Relaxed crystal structures

Cu8GeS6 (Pmn21), relaxed in HSEsol:
{"group": "Pmn2_1", "cell": {"a": 6.968, "b": 6.889, "c": 9.7}, "sites": [["Cu", "2a", 0, 0.1043, 0], ["Cu", "2a", 0, 0.2343, 0.4529], ["Cu", "4b", 0.2034, 0.6089, 0.8245], ["Cu", "4b", 0.2055, 0.6558, 0.1262], ["Cu", "4b", 0.2098, 0.024, 0.2315], ["Ge", "2a", 0, 0.7488, 0.4811], ["S", "2a", 0, 0.2757, 0.2222], ["S", "2a", 0, 0.4975, 0.6193], ["S", "2a", 0, 0.7705, 0.9723], ["S", "2a", 0, 0.0001, 0.6155], ["S", "4b", 0.2388, 0.2567, 0.8593]]}
